Relaxed surfaces of Mn3Fe9Co (P1)

Miller indices refer to the conventional cell with roughly a = 2.4 Å, b = 8.4 Å, c = 8.4 Å, alpha = 118.9°, beta = 95.7°, gamma = 95.5°. A slab's termination, or an adsorbate's site, needn't be the most stable one. Unless it was free, the lattice is the bulk crystal's, which may come from another functional.

A (12-2) slab with O added as an adsorbate (5 Co, 45 Fe, 15 Mn and 1 O atoms, net moment 148.2 μB), relaxed in r2SCAN with the first 39 atoms held:
66
Lattice="8.7225 0 0 3.4859 8.7921 0 0 0 22.6399" pbc="T T F"
Mn 6.812 5.379 5.572
Mn 7.842 2.655 5.703
Mn 3.507 8.736 5.787
Fe 6.005 8.189 5.886
Fe 1.629 2.06 5.984
Fe 2.976 4.064 6.024
Fe 6.166 0.686 6.071
Co 3.889 1.365 6.148
Fe 5.28 3.264 6.076
Fe 9.348 4.771 6.077
Fe 4.368 6.135 6.117
Fe 10.697 6.719 6.07
Fe 8.345 7.422 6.092
Fe 1.95 0.672 7.928
Mn 8.241 1.382 7.946
Mn 6.356 6.717 7.879
Fe 9.807 3.401 7.999
Mn 7.29 4.081 7.951
Fe 4.8 4.702 8.02
Fe 8.832 6.109 8.044
Fe 10.247 8.125 8.022
Fe 5.743 2.016 8.073
Co 3.411 2.716 8.058
Fe 2.462 5.422 8.069
Fe 3.918 7.486 8.093
Fe 7.823 8.78 8.064
Fe 6.275 0.693 10.034
Fe 1.477 2.048 9.973
Fe 9.312 4.763 10.038
Fe 8.348 7.476 10.039
Mn 5.867 8.124 10.018
Fe 3.864 1.371 10.061
Mn 7.766 2.738 10.106
Fe 5.27 3.38 10.085
Co 2.935 4.069 10.054
Mn 6.818 5.424 10.058
Fe 4.331 6.063 10.066
Fe 10.692 6.779 10.083
Fe 8.672 0.032 10.167
Fe 5.814 2.078 12.044
Fe 9.717 3.396 12.049
Co 2.441 5.411 12.037
Fe 4.413 0.046 12.084
Fe 3.38 2.734 12.068
Fe 4.788 4.752 12.083
Fe 8.844 6.135 12.071
Fe 3.843 7.407 12.062
Fe 10.217 8.155 12.091
Mn 1.912 0.654 12.237
Fe 8.197 1.421 12.242
Mn 7.271 4.171 12.222
Mn 6.343 6.79 12.186
Fe 3.98 1.416 14.004
Fe 5.287 3.421 14.01
Fe 2.94 4.17 14.048
Fe 9.29 4.76 14.025
Fe 4.266 6.106 14.035
Co 10.708 6.778 13.961
Fe 6.303 0.746 14.103
Fe 12.111 8.697 14.062
Fe 8.463 7.503 14.18
Mn 1.424 2.153 14.348
Fe 7.659 2.823 14.259
Mn 6.791 5.409 14.573
Mn 5.873 8.257 14.621
O 7.111 7.088 15.41

A (12-2) slab with O added as an adsorbate (5 Co, 45 Fe, 15 Mn and 1 O atoms, net moment 148.3 μB), relaxed in r2SCAN with the first 39 atoms held:
66
Lattice="8.7225 0 0 3.4859 8.7921 0 0 0 22.6399" pbc="T T F"
Mn 6.792 5.441 5.601
Mn 5.876 8.199 5.712
Mn 1.396 2.13 5.816
Fe 7.629 2.777 5.874
Fe 6.255 0.711 6.024
Fe 12.061 8.701 6.049
Fe 3.949 1.396 6.116
Fe 5.264 3.425 6.123
Fe 2.921 4.172 6.085
Fe 9.263 4.771 6.109
Fe 4.274 6.12 6.068
Fe 8.419 7.477 6.101
Co 10.676 6.766 6.167
Fe 8.185 1.42 7.899
Mn 7.268 4.144 7.916
Mn 1.897 0.679 7.951
Mn 6.35 6.766 7.975
Fe 4.394 0.043 8.065
Fe 5.798 2.068 8.084
Fe 3.374 2.737 8.066
Fe 9.713 3.394 8.092
Fe 4.783 4.751 8.051
Co 2.446 5.413 8.093
Fe 8.834 6.115 8.083
Fe 3.847 7.413 8.056
Fe 10.219 8.151 8.06
Fe 8.672 0.032 9.973
Mn 7.766 2.738 10.034
Fe 6.275 0.693 10.106
Fe 3.864 1.371 10.079
Fe 5.27 3.38 10.055
Co 2.935 4.069 10.086
Fe 9.312 4.763 10.102
Mn 6.818 5.424 10.082
Fe 4.331 6.063 10.074
Fe 10.692 6.779 10.057
Fe 8.348 7.476 10.101
Mn 5.867 8.124 10.122
Fe 1.477 2.048 10.167
Fe 5.737 2.018 12.073
Co 3.419 2.715 12.091
Fe 9.817 3.406 12.133
Fe 4.803 4.685 12.14
Fe 2.473 5.424 12.065
Fe 8.833 6.113 12.089
Fe 3.92 7.487 12.051
Fe 10.245 8.128 12.1
Fe 7.816 8.779 12.065
Fe 1.943 0.671 12.197
Mn 8.239 1.397 12.241
Mn 7.308 4.065 12.192
Mn 6.359 6.699 12.256
Fe 6.155 0.649 14.04
Co 3.868 1.335 13.989
Fe 9.372 4.803 14.04
Fe 4.353 6.145 14.014
Fe 8.328 7.432 14.043
Fe 1.609 2.054 14.121
Fe 2.952 4.059 14.114
Fe 10.685 6.738 14.061
Fe 5.247 3.24 14.189
Fe 5.981 8.169 14.226
Mn 3.5 8.717 14.408
Mn 7.863 2.61 14.589
Mn 6.832 5.416 14.585
O 6.589 3.724 15.412

A (12-2) slab (5 Co, 45 Fe and 15 Mn atoms, net moment 148.3 μB), relaxed in r2SCAN with the first 39 atoms held:
65
Lattice="8.7225 0 0 3.4859 8.7921 0 0 0 22.6399" pbc="T T F"
Mn 6.812 5.379 5.572
Mn 7.842 2.655 5.703
Mn 3.507 8.736 5.787
Fe 6.005 8.189 5.886
Fe 1.629 2.06 5.984
Fe 2.976 4.064 6.024
Fe 6.166 0.686 6.071
Co 3.889 1.365 6.148
Fe 5.28 3.264 6.076
Fe 9.348 4.771 6.077
Fe 4.368 6.135 6.117
Fe 10.697 6.719 6.07
Fe 8.345 7.422 6.092
Fe 1.95 0.672 7.928
Mn 8.241 1.382 7.946
Mn 6.356 6.717 7.879
Fe 9.807 3.401 7.999
Mn 7.29 4.081 7.951
Fe 4.8 4.702 8.02
Fe 8.832 6.109 8.044
Fe 10.247 8.125 8.022
Fe 5.743 2.016 8.073
Co 3.411 2.716 8.058
Fe 2.462 5.422 8.069
Fe 3.918 7.486 8.093
Fe 7.823 8.78 8.064
Fe 6.275 0.693 10.034
Fe 1.477 2.048 9.973
Fe 9.312 4.763 10.038
Fe 8.348 7.476 10.039
Mn 5.867 8.124 10.018
Fe 3.864 1.371 10.061
Mn 7.766 2.738 10.106
Fe 5.27 3.38 10.085
Co 2.935 4.069 10.054
Mn 6.818 5.424 10.058
Fe 4.331 6.063 10.066
Fe 10.692 6.779 10.083
Fe 8.672 0.032 10.167
Fe 9.712 3.395 12.048
Co 2.447 5.413 12.047
Fe 4.398 0.044 12.075
Fe 5.798 2.071 12.057
Fe 3.373 2.739 12.078
Fe 4.784 4.755 12.089
Fe 8.832 6.115 12.055
Fe 3.846 7.414 12.083
Fe 10.22 8.152 12.079
Mn 1.899 0.679 12.19
Fe 8.187 1.42 12.245
Mn 7.266 4.145 12.227
Mn 6.351 6.769 12.171
Fe 3.952 1.397 14.024
Fe 5.26 3.431 14.017
Fe 9.263 4.778 14.033
Co 10.676 6.766 13.971
Fe 8.419 7.477 14.042
Fe 6.257 0.711 14.113
Fe 2.921 4.179 14.064
Fe 4.275 6.126 14.074
Fe 12.062 8.698 14.093
Mn 1.398 2.132 14.318
Fe 7.629 2.781 14.276
Mn 5.878 8.206 14.438
Mn 6.792 5.441 14.546

A (04-1) slab (6 Co, 54 Fe and 18 Mn atoms, net moment 177.5 μB), relaxed in r2SCAN with the first 26 atoms held:
78
Lattice="2.5089 0 0 -0.7233 30.7868 0 0 0 24.4794" pbc="T T F"
Fe 1.696 2.404 11.196
Co 0.862 4.691 11.227
Fe -0.03 7.018 11.194
Fe 1.826 9.47 11.25
Fe 0.92 11.818 11.221
Mn 1.797 16.533 11.242
Fe 0.905 18.902 11.203
Fe 0.08 21.215 11.239
Mn 1.775 23.641 11.223
Fe 0.975 26.078 11.193
Fe 0.125 28.378 11.219
Mn 1.767 30.746 11.197
Fe 0.044 14.099 11.259
Mn 0.859 1.109 13.249
Fe 0.059 3.546 13.22
Fe 1.718 5.846 13.245
Mn 0.851 8.214 13.224
Fe 0.057 10.659 13.223
Fe 0.84 15.273 13.221
Fe 1.79 20.073 13.248
Fe 1.775 27.156 13.23
Co 1.732 12.946 13.254
Fe 0.187 17.724 13.277
Fe 0.914 22.354 13.286
Mn 0.158 24.787 13.269
Fe 0.95 29.47 13.266
Mn -0.008 14.262 6.987
Mn 0.036 0.025 7.079
Mn 0.016 7.141 7.112
Fe 1.735 16.769 7.149
Fe 1.727 2.471 7.229
Fe 0.905 4.741 7.229
Fe 1.778 9.614 7.17
Fe 0.925 11.877 7.239
Fe -0.122 21.232 7.158
Fe 1.897 23.765 7.231
Fe 1.003 26.084 7.207
Fe 0.107 28.338 7.219
Co 0.856 18.988 7.29
Mn 0.855 22.483 9.129
Fe 0.906 29.555 9.15
Fe 0.961 1.201 9.188
Fe 0.065 3.561 9.209
Fe 1.697 5.832 9.229
Mn 0.91 8.279 9.187
Fe 0.046 10.663 9.194
Fe 1.739 12.997 9.192
Mn 0.898 15.389 9.167
Fe 0.069 17.811 9.174
Fe 1.723 20.131 9.208
Fe 0.111 24.937 9.173
Co 1.794 27.227 9.201
Fe 0.885 4.62 15.249
Mn 1.765 2.263 15.341
Fe 0.068 6.943 15.291
Mn 1.761 9.376 15.3
Fe 0.916 11.774 15.263
Fe 0.071 14.092 15.256
Mn 1.735 16.481 15.278
Fe 0.909 18.944 15.253
Co 0.075 21.206 15.266
Fe 1.711 23.536 15.282
Fe 1.056 25.962 15.339
Fe 0.15 28.312 15.265
Fe 1.765 30.619 15.297
Fe 1.818 5.774 17.248
Fe 1.705 12.894 17.221
Fe 1.733 20.039 17.247
Fe 0.884 22.277 17.244
Co 0.954 29.478 17.188
Fe 0.727 0.951 17.256
Fe 0.277 3.475 17.304
Fe 0.94 8.039 17.308
Fe 0.853 15.158 17.283
Fe 1.828 27.242 17.26
Mn 0.101 17.625 17.363
Mn 0.094 24.724 17.387
Mn 0.164 10.524 17.476

A (1-12) slab (6 Co, 54 Fe and 18 Mn atoms, net moment 176.9 μB), relaxed in r2SCAN with the first 26 atoms held:
78
Lattice="8.5774 0 0 3.3512 8.9219 0 0 0 24.6149" pbc="T T F"
Fe 9.64 3.371 11.231
Mn 8.666 6.194 11.248
Fe 6.263 6.935 11.244
Fe 4.395 0.003 11.279
Co 2.018 0.703 11.273
Fe 8.22 1.353 11.285
Fe 5.808 2.072 11.264
Fe 3.445 2.675 11.259
Fe 7.32 4.049 11.338
Mn 4.909 4.795 11.317
Mn 2.501 5.498 11.275
Fe 3.946 7.635 11.296
Fe 10.128 8.301 11.298
Fe 6.304 0.706 13.31
Fe 3.94 1.31 13.304
Fe 1.558 2.006 13.277
Mn 2.996 4.133 13.321
Mn 9.162 4.829 13.294
Fe 6.758 5.57 13.289
Fe 4.442 6.27 13.342
Fe 10.624 6.936 13.344
Fe 8.242 7.56 13.325
Co 5.864 8.259 13.318
Fe 3.49 8.909 13.331
Fe 7.815 2.683 13.384
Mn 5.404 3.429 13.362
Mn 4.191 0.008 6.871
Mn 3.932 7.558 6.982
Mn 10.015 8.255 7.044
Fe 8.168 1.448 7.205
Fe 3.396 2.711 7.214
Fe 4.899 4.681 7.219
Fe 2.505 5.287 7.189
Fe 8.681 5.981 7.185
Fe 1.875 0.826 7.303
Fe 5.786 2.044 7.289
Fe 7.279 4 7.27
Co 9.618 3.411 7.366
Fe 6.338 6.683 7.357
Mn 8.154 7.588 9.109
Fe 0.102 0.043 9.203
Fe 6.313 0.705 9.246
Fe 3.922 1.331 9.196
Fe 5.331 3.409 9.234
Fe 2.97 4.017 9.228
Fe 9.159 4.741 9.223
Mn 4.382 6.176 9.184
Mn 10.584 6.848 9.215
Fe 5.762 8.287 9.182
Co 1.531 2.052 9.283
Fe 7.723 2.689 9.281
Fe 6.814 5.407 9.308
Fe 2.054 0.664 15.349
Fe 7.263 4.21 15.3
Co 6.359 6.922 15.31
Fe 3.986 7.544 15.331
Fe 8.316 1.328 15.444
Mn 3.491 2.77 15.38
Mn 9.687 3.446 15.421
Fe 4.91 4.9 15.372
Fe 2.526 5.587 15.383
Fe 8.735 6.235 15.351
Fe 10.144 8.302 15.387
Fe 7.767 8.898 15.365
Mn 5.918 2.046 15.512
Fe 7.75 2.923 17.242
Co 6.827 5.619 17.214
Fe 5.94 8.218 17.301
Fe 3.644 8.769 17.334
Fe 5.41 3.715 17.415
Fe 2.963 4.293 17.404
Fe 9.144 4.963 17.369
Fe 4.486 6.207 17.356
Fe 10.647 6.924 17.353
Fe 8.286 7.536 17.373
Mn 4.081 1.39 17.571
Mn 1.577 2.037 17.602
Mn 6.543 0.674 17.712

A (-121) slab (6 Co, 54 Fe and 18 Mn atoms, net moment 176.6 μB), relaxed in r2SCAN with the first 26 atoms held:
78
Lattice="8.6564 0 0 3.2304 8.8279 0 0 0 24.6618" pbc="T T F"
Fe 4.712 4.768 11.237
Fe 6.14 6.723 11.237
Mn 1.853 0.635 11.294
Fe 5.681 1.994 11.301
Mn 3.264 2.712 11.28
Fe 9.439 3.381 11.33
Co 7.093 4.03 11.285
Fe 8.49 6.057 11.32
Mn 3.68 7.383 11.323
Fe 9.918 8.13 11.29
Fe 7.547 8.772 11.258
Fe 8.041 1.33 11.351
Fe 2.238 5.313 11.376
Fe 6.156 0.626 13.349
Mn 3.739 1.344 13.328
Co 7.568 2.662 13.334
Fe 5.187 3.4 13.286
Fe 6.615 5.354 13.286
Fe 10.393 6.761 13.338
Fe 8.023 7.404 13.307
Mn 5.558 8.095 13.343
Fe 1.258 2.013 13.378
Fe 2.713 3.945 13.425
Fe 8.965 4.689 13.369
Mn 4.155 6.015 13.371
Fe 11.747 8.79 13.4
Mn 8.155 1.316 6.992
Mn 2.357 5.544 6.967
Mn 9.592 3.444 7.083
Fe 2.028 0.612 7.239
Fe 3.425 2.639 7.192
Fe 3.883 7.523 7.184
Fe 5.699 2.001 7.291
Fe 7.091 4.009 7.312
Fe 4.799 4.706 7.265
Fe 8.483 6.096 7.268
Co 6.179 6.717 7.339
Fe 9.989 8.002 7.34
Fe 7.584 8.725 7.263
Fe 6.214 0.64 9.25
Fe 3.839 1.311 9.211
Mn 2.788 4.122 9.157
Fe 4.251 6.139 9.185
Fe 5.682 8.088 9.225
Mn 11.867 8.795 9.219
Mn 1.386 2.015 9.257
Fe 7.578 2.665 9.264
Fe 5.21 3.362 9.274
Fe 8.958 4.716 9.276
Co 6.634 5.374 9.272
Fe 10.443 6.662 9.303
Fe 8.046 7.402 9.29
Fe 7.091 4.025 15.344
Fe 1.724 0.657 15.409
Co 8.022 1.325 15.355
Fe 5.639 2.047 15.364
Fe 9.425 3.34 15.404
Fe 2.204 5.394 15.368
Fe 8.481 6.072 15.397
Mn 6.016 6.726 15.389
Fe 3.566 7.426 15.428
Fe 9.851 8.117 15.375
Mn 7.437 8.749 15.422
Fe 3.169 2.567 15.486
Mn 4.629 4.6 15.493
Fe 7.551 2.649 17.324
Fe 10.358 6.785 17.349
Co 11.697 8.8 17.286
Fe 6.124 0.702 17.352
Fe 1.217 1.962 17.435
Fe 2.613 4.057 17.353
Fe 8.962 4.731 17.364
Fe 5.333 8.141 17.412
Fe 3.587 1.161 17.459
Fe 3.976 6.088 17.463
Mn 6.457 5.283 17.554
Mn 5.039 3.177 17.703
Mn 7.889 7.416 17.666

A (12-2) slab (6 Co, 54 Fe and 18 Mn atoms, net moment 176 μB), relaxed in r2SCAN with the first 26 atoms held:
78
Lattice="8.7225 0 0 3.4859 8.7921 0 0 0 24.6813" pbc="T T F"
Fe 1.477 2.048 11.223
Fe 6.275 0.693 11.284
Fe 3.864 1.371 11.311
Fe 5.27 3.38 11.335
Co 2.935 4.069 11.304
Fe 9.312 4.763 11.288
Mn 6.818 5.424 11.308
Fe 4.331 6.063 11.316
Fe 10.692 6.779 11.333
Fe 8.348 7.476 11.289
Mn 5.867 8.124 11.268
Fe 8.672 0.032 11.417
Mn 7.766 2.738 11.356
Fe 4.378 0.06 13.331
Mn 1.896 0.708 13.309
Fe 5.791 2.069 13.326
Fe 9.715 3.424 13.264
Co 2.45 5.445 13.345
Fe 8.827 6.138 13.329
Mn 6.334 6.8 13.35
Fe 3.379 2.747 13.352
Mn 7.281 4.114 13.397
Fe 4.786 4.756 13.377
Fe 3.847 7.439 13.358
Fe 10.207 8.155 13.374
Fe 8.188 1.408 13.459
Mn 6.821 5.383 6.806
Mn 7.855 2.644 6.893
Mn 3.515 8.724 7.025
Fe 6.015 8.182 7.133
Fe 1.637 2.053 7.231
Fe 6.175 0.691 7.324
Fe 5.294 3.261 7.328
Fe 2.986 4.055 7.271
Fe 9.357 4.757 7.328
Fe 10.705 6.706 7.319
Fe 8.354 7.423 7.343
Co 3.897 1.362 7.394
Fe 4.377 6.129 7.365
Mn 6.361 6.711 9.123
Fe 1.953 0.67 9.172
Mn 8.241 1.385 9.172
Mn 7.306 4.054 9.168
Fe 5.743 2.008 9.326
Co 3.415 2.712 9.304
Fe 9.824 3.397 9.251
Fe 4.808 4.696 9.269
Fe 2.469 5.419 9.315
Fe 8.837 6.105 9.291
Fe 3.923 7.48 9.34
Fe 10.25 8.122 9.267
Fe 7.825 8.777 9.31
Fe 9.228 4.773 15.344
Co 10.682 6.794 15.34
Fe 8.586 0.003 15.372
Fe 6.247 0.741 15.38
Fe 3.916 1.429 15.364
Fe 5.315 3.452 15.351
Fe 2.89 4.115 15.369
Fe 4.297 6.132 15.383
Fe 8.349 7.497 15.351
Mn 1.418 2.05 15.502
Fe 7.702 2.8 15.541
Mn 6.781 5.528 15.52
Mn 5.855 8.167 15.488
Fe 4.445 0.075 17.33
Fe 3.462 2.775 17.315
Fe 4.777 4.807 17.312
Fe 2.437 5.554 17.342
Fe 8.781 6.152 17.322
Co 10.188 8.149 17.27
Fe 8.095 1.284 17.384
Fe 5.772 2.095 17.411
Fe 3.79 7.506 17.36
Mn 9.63 3.515 17.629
Fe 7.142 4.167 17.559
Mn 1.905 0.795 17.775
Mn 6.312 6.818 17.846

A (012) slab (4 Co, 36 Fe and 12 Mn atoms, net moment 119 μB), relaxed in r2SCAN with the first 20 atoms held:
52
Lattice="2.5089 0 0 -0.7596 22.2366 0 0 0 25.3177" pbc="T T F"
Fe 1.683 10.853 10.6
Fe 0.059 13.2 10.809
Co 0.872 15.512 11.047
Fe 1.727 17.828 11.254
Fe 0.044 20.132 11.53
Fe 1.637 0.225 11.766
Fe -0.076 2.506 11.925
Mn 0.806 4.855 12.105
Mn 1.683 7.196 12.336
Mn 0.066 9.529 12.566
Fe 0.966 11.88 12.752
Fe 1.706 14.178 12.905
Fe 0.069 16.492 13.126
Fe 0.869 18.779 13.406
Fe 1.753 21.126 13.615
Co 0.817 1.202 13.853
Fe 1.672 3.518 14.06
Fe -0.011 5.822 14.336
Fe 0.822 8.152 14.572
Fe 1.618 10.432 14.731
Fe 1.737 18.19 7.263
Fe 0.001 20.516 7.319
Fe 1.695 0.606 7.509
Fe -0.069 2.942 7.837
Fe 0.847 5.287 8.024
Co 1.684 7.575 8.343
Fe 0.001 9.887 8.465
Fe 0.861 12.203 8.736
Fe 1.661 14.542 8.917
Fe 0.068 16.794 9.123
Mn 0.82 19.164 9.324
Mn 1.715 21.495 9.54
Mn 0.853 1.585 9.741
Fe 1.757 3.941 9.944
Fe 0.006 6.236 10.104
Fe 0.876 8.567 10.326
Mn -0.001 12.783 14.938
Mn 0.874 15.112 15.133
Mn 1.736 17.45 15.388
Fe 0.128 19.817 15.572
Fe 0.901 22.123 15.709
Fe 0.02 2.225 15.911
Fe 0.759 4.511 16.228
Fe 1.689 6.816 16.453
Co 0.002 9.112 16.566
Fe 0.891 11.367 16.845
Fe 1.602 13.708 17.163
Fe 0.024 15.992 17.367
Fe 0.669 18.35 17.466
Mn 1.63 20.731 17.782
Mn 0.906 0.922 17.946
Mn 1.937 3.34 18.161

A (03-1) slab (4 Co, 36 Fe and 12 Mn atoms, net moment 118.9 μB), relaxed in r2SCAN with the first 20 atoms held:
52
Lattice="2.5089 0 0 0.9157 22.6231 0 0 0 25.1231" pbc="T T F"
Fe 2.566 10.07 10.538
Co 1.732 12.345 10.774
Fe 0.84 14.666 10.949
Fe 2.696 17.103 11.225
Fe 1.79 19.444 11.406
Fe 0.914 21.713 11.649
Mn 1.751 1.515 11.849
Fe 0.859 3.878 12.023
Fe 2.543 6.178 12.266
Mn 1.729 8.597 12.467
Fe 0.929 11.026 12.656
Fe 2.588 13.315 12.887
Mn 1.721 15.675 13.078
Fe 0.927 18.11 13.296
Co 2.602 20.385 13.532
Fe 0.794 0.083 13.707
Fe 0.142 2.519 13.983
Fe 1.744 4.861 14.165
Fe 0.868 7.13 14.407
Mn 2.621 9.555 14.607
Fe 2.819 17.611 7.211
Fe 1.869 19.843 7.448
Mn 0.912 22.251 7.409
Fe 1.696 2.108 7.793
Co 0.814 4.308 8.134
Fe 2.348 6.556 8.202
Fe 1.843 9.075 8.5
Fe 0.94 11.393 8.685
Fe 2.538 13.633 8.886
Mn 1.758 16.085 9.018
Fe 0.964 18.489 9.302
Fe 2.637 20.804 9.492
Mn 0.867 0.559 9.685
Fe 2.536 2.968 9.904
Fe 1.679 5.28 10.147
Mn 0.807 7.63 10.279
Fe 1.749 11.915 14.766
Fe 0.929 14.229 15.024
Mn 2.611 16.653 15.242
Fe 1.771 19.051 15.433
Fe 0.917 21.368 15.629
Mn 1.615 1.112 15.827
Fe 0.947 3.609 16.103
Co 2.561 5.828 16.195
Fe 1.619 8.097 16.44
Fe 1.112 10.581 16.69
Fe 2.673 12.883 16.862
Fe 1.805 15.147 17.134
Mn 0.974 17.6 17.51
Fe 2.545 20.018 17.479
Fe 1.647 22.257 17.76
Mn 2.314 2.095 17.93

A (02-3) slab (4 Co, 36 Fe and 12 Mn atoms, net moment 119.8 μB), relaxed in r2SCAN with the first 20 atoms held:
52
Lattice="2.5089 0 0 -0.8337 22.5183 0 0 0 25.1921" pbc="T T F"
Fe 0.947 13.068 10.581
Fe 1.664 15.447 10.737
Fe 0.014 17.79 10.96
Fe 0.775 20.147 11.121
Mn -0.777 22.477 11.392
Fe 0.874 2.389 11.649
Co 1.677 4.682 11.811
Fe -0.011 6.98 11.98
Mn 0.85 9.398 12.24
Fe 1.687 11.811 12.51
Fe 0.04 14.117 12.682
Fe 0.84 16.423 12.834
Mn 1.657 18.841 13.082
Fe 0.123 21.165 13.351
Fe 1.674 1.026 13.508
Fe 0.024 3.369 13.731
Fe 0.785 5.726 13.892
Mn 1.742 8.056 14.163
Fe 0.05 10.486 14.42
Co 0.853 12.78 14.582
Fe 2.444 0.138 7.306
Fe 0.697 20.347 7.274
Mn 0.772 2.637 7.392
Fe 1.751 4.982 7.871
Fe 0.023 7.306 7.999
Fe 0.929 9.584 8.235
Fe 1.406 12.047 8.398
Mn 0.046 14.404 8.527
Fe 0.824 16.881 8.902
Co 1.645 19.108 9.086
Fe -0.054 21.412 9.214
Mn 1.662 1.307 9.45
Fe 0.012 3.682 9.713
Fe 0.87 5.999 9.92
Fe 1.694 8.301 10.073
Mn -0.045 10.747 10.271
Fe 1.656 15.099 14.791
Mn -0.002 17.496 15.037
Fe 0.867 19.908 15.285
Fe -0.782 22.235 15.434
Fe 0.853 1.988 15.624
Mn 1.723 4.416 15.847
Fe 0.164 6.747 16.106
Fe 0.8 9.157 16.271
Fe 1.648 11.486 16.478
Fe -0.009 13.783 16.618
Mn 0.884 16.165 17.087
Fe 1.696 18.676 17.196
Co 0.03 20.954 17.248
Fe 1.68 0.696 17.53
Mn 0.118 3.13 17.846
Fe 1.102 5.563 17.972

A (010) slab (2 Co, 18 Fe and 6 Mn atoms, net moment 60 μB), relaxed in r2SCAN with the first 10 atoms held:
26
Lattice="2.5089 0 0 0.8699 8.4998 0 0 0 28.4547" pbc="T T F"
Mn 0.859 2.536 11.663
Fe 1.673 0.184 12.258
Fe 0.859 6.428 12.774
Mn 1.751 4.137 13.377
Fe 2.507 1.778 13.974
Fe 1.744 8.053 14.481
Fe 2.651 5.779 15.069
Fe 0.794 3.385 15.599
Co 1.686 1.133 16.186
Fe 0.882 7.404 16.701
Fe 2.427 4.046 7.279
Fe 1.003 1.741 7.731
Fe 2.363 7.709 8.252
Co 0.84 5.562 8.882
Fe 1.708 3.302 9.374
Mn 2.469 0.902 9.885
Fe 1.715 7.144 10.535
Fe 2.568 4.897 11.064
Mn 1.684 5.029 17.28
Fe 2.526 2.714 17.873
Fe 0.87 0.468 18.437
Mn 2.555 6.631 18.967
Fe 0.833 4.247 19.591
Fe 1.718 2.01 20.086
Mn 0.902 8.163 20.857
Fe 1.947 5.743 21.183

A (01-1) slab (2 Co, 18 Fe and 6 Mn atoms, net moment 59.8 μB), relaxed in r2SCAN with the first 10 atoms held:
26
Lattice="2.5089 0 0 -0.8242 8.5582 0 0 0 28.2508" pbc="T T F"
Fe 1.683 2.621 11.606
Co 0.862 0.392 12.19
Fe 1.744 6.728 12.779
Mn 0.927 4.346 13.322
Fe -0.03 2.053 13.82
Fe 0.894 8.329 14.431
Fe 0.035 6.04 14.978
Fe 1.826 3.739 15.601
Mn 0.851 1.452 16.098
Fe 1.719 7.642 16.647
Fe 0.204 3.875 7.213
Fe 1.747 1.67 7.74
Fe 0.098 7.997 8.316
Mn 1.613 5.662 8.692
Fe 0.892 3.284 9.376
Fe 0.057 1.044 9.969
Fe 0.863 7.352 10.516
Mn 0.002 5.001 11.045
Fe 0.918 5.418 17.24
Fe 0.071 3.164 17.837
Mn 1.73 0.81 18.398
Fe 0.039 7.023 18.899
Co 1.728 4.754 19.437
Fe 0.876 2.606 20.051
Mn 0.137 0.137 20.769
Fe 0.755 6.296 20.992

A (001) slab (2 Co, 18 Fe and 6 Mn atoms, net moment 59.2 μB), relaxed in r2SCAN with the first 10 atoms held:
26
Lattice="2.5089 0 0 -0.8148 8.4085 0 0 0 28.5577" pbc="T T F"
Fe 1.672 7.565 11.786
Co 0.817 5.312 12.364
Fe 0.004 3.054 12.911
Fe 1.628 0.771 13.498
Fe 0.013 6.93 13.997
Fe 1.651 4.675 14.561
Fe 0.911 2.458 15.183
Mn 0.011 0.18 15.792
Mn 0.813 6.311 16.354
Mn -0.064 4.028 16.918
Fe 0.975 0.451 7.221
Fe 1.847 6.697 7.813
Mn 0.937 4.35 8.27
Mn -0.05 2.062 8.922
Mn 0.813 8.186 9.525
Fe -0.062 5.895 10.093
Fe 1.61 3.701 10.702
Fe 0.797 1.429 11.292
Fe 1.556 1.747 17.534
Fe -0.066 7.943 18.149
Fe 1.613 5.68 18.724
Fe 0.775 3.404 19.21
Co -0.079 1.132 19.764
Fe 0.763 7.33 20.333
Fe -0.041 4.976 20.913
Fe 1.501 2.684 21.33

A (01-2) slab (3 Co, 27 Fe and 9 Mn atoms, net moment 89.4 μB), relaxed in r2SCAN with the first 13 atoms held:
39
Lattice="2.5089 0 0 -0.0094 14.6848 0 0 0 26.5898" pbc="T T F"
Fe 0.874 2.289 11.389
Mn 2.481 10.746 11.651
Co 1.677 4.51 11.981
Fe 0.947 12.978 12.354
Fe 2.498 6.735 12.581
Fe 1.674 0.6 12.957
Mn 0.85 9.061 13.292
Fe 0.024 2.859 13.618
Fe 1.687 11.379 14.012
Fe 0.785 5.143 14.221
Fe 0.04 13.612 14.616
Mn 1.742 7.38 14.927
Fe 0.849 1.162 15.201
Fe 1.489 9.57 7.182
Mn 0.662 3.375 7.353
Co 2.42 11.703 7.849
Fe 1.735 5.568 8.109
Fe 0.845 13.901 8.269
Fe 0.03 7.841 8.679
Mn 1.695 1.611 8.965
Fe 0.796 10.07 9.383
Fe 2.489 3.949 9.757
Fe 1.587 12.392 9.979
Fe 0.867 6.185 10.35
Mn 0.05 14.641 10.647
Fe 1.663 8.405 10.962
Fe 0.047 9.727 15.628
Mn 1.668 3.488 15.929
Co 0.855 11.936 16.235
Fe 0.156 5.74 16.6
Fe 1.713 14.164 16.83
Fe 0.889 8.06 17.198
Mn 0.033 1.821 17.616
Fe 1.654 10.312 17.871
Fe 0.9 4.2 18.269
Fe 0.022 12.541 18.46
Fe 1.799 6.432 18.839
Mn 1.092 0.052 19.214
Fe 0.222 8.673 19.393

A (02-1) slab (3 Co, 27 Fe and 9 Mn atoms, net moment 89.7 μB), relaxed in r2SCAN with the first 13 atoms held:
39
Lattice="2.5089 0 0 0.0457 14.8417 0 0 0 26.5911" pbc="T T F"
Fe 1.696 1.203 11.344
Fe 0.035 9.684 11.653
Co 0.862 3.394 11.999
Fe 1.719 11.899 12.319
Fe 2.479 5.642 12.603
Mn 0.905 14.238 12.966
Fe 1.826 7.985 13.326
Fe 0.059 1.748 13.603
Fe 0.92 10.252 13.94
Fe 1.718 3.954 14.256
Fe 0.044 12.436 14.599
Mn 0.851 6.238 14.882
Mn 1.797 14.782 15.247
Fe 0.996 8.821 7.23
Fe 1.95 2.269 7.552
Co 0.064 10.905 7.904
Fe 0.96 4.464 8.112
Fe 1.604 13.115 8.344
Mn 2.47 6.815 8.596
Fe 0.903 0.611 9.091
Fe 1.771 9.215 9.393
Fe 0.089 2.85 9.752
Fe 0.902 11.438 10.061
Fe 1.695 5.031 10.366
Mn 2.51 13.702 10.645
Mn 0.903 7.384 10.993
Fe 0.066 8.602 15.548
Fe 0.873 2.233 15.863
Co 1.727 10.791 16.202
Fe 0.03 4.459 16.545
Fe 0.829 13.04 16.842
Mn 1.696 6.816 17.127
Fe 0.247 0.559 17.515
Fe 0.941 9.171 17.82
Fe 1.781 2.812 18.143
Fe 2.497 11.318 18.435
Fe 0.876 5.067 18.784
Mn 1.732 13.694 19.114
Mn 2.305 7.439 19.443
